Relaxed surfaces of Sc3Ge2S (Immm)

Miller indices refer to the conventional cell with roughly a = 3.6 Å, b = 5.5 Å, c = 12.2 Å. A slab's termination, or an adsorbate's site, needn't be the most stable one. Unless it was free, the lattice is the bulk crystal's, which may come from another functional.

A (103) slab (10 Ge, 5 S and 15 Sc atoms), relaxed in r2SCAN:
30
Lattice="5.4461 0 0 -2.7231 8.1149 0 0 0 25.7841" pbc="T T F"
Ge 2.723 0.514 7.334
Ge 2.723 5.955 7.398
S 0 3.229 7.464
Sc 0 0.61 7.619
Sc 2.723 3.237 7.553
Sc 0 5.87 7.572
Sc 2.723 0.674 10.132
S 0 0.687 10.184
Sc 0 3.345 10.151
Ge 2.723 3.391 10.225
Ge 0 6.073 10.243
Sc 2.723 6.143 10.239
Sc 0 0.867 12.841
Ge 2.723 0.934 12.86
Ge 0 3.613 12.924
Sc 2.723 3.68 12.943
Sc 0 6.331 12.892
S 2.723 6.331 12.892
Sc 2.723 6.518 15.545
Ge 0 6.588 15.541
Ge 0 1.155 15.559
Sc 2.723 1.201 15.633
S 2.723 3.86 15.6
Sc 0 3.873 15.652
Sc 0 1.309 18.231
Sc 2.723 3.937 18.165
Sc 0 6.791 18.212
S 2.723 1.317 18.32
Ge 0 4.033 18.45
Ge 2.723 6.706 18.386
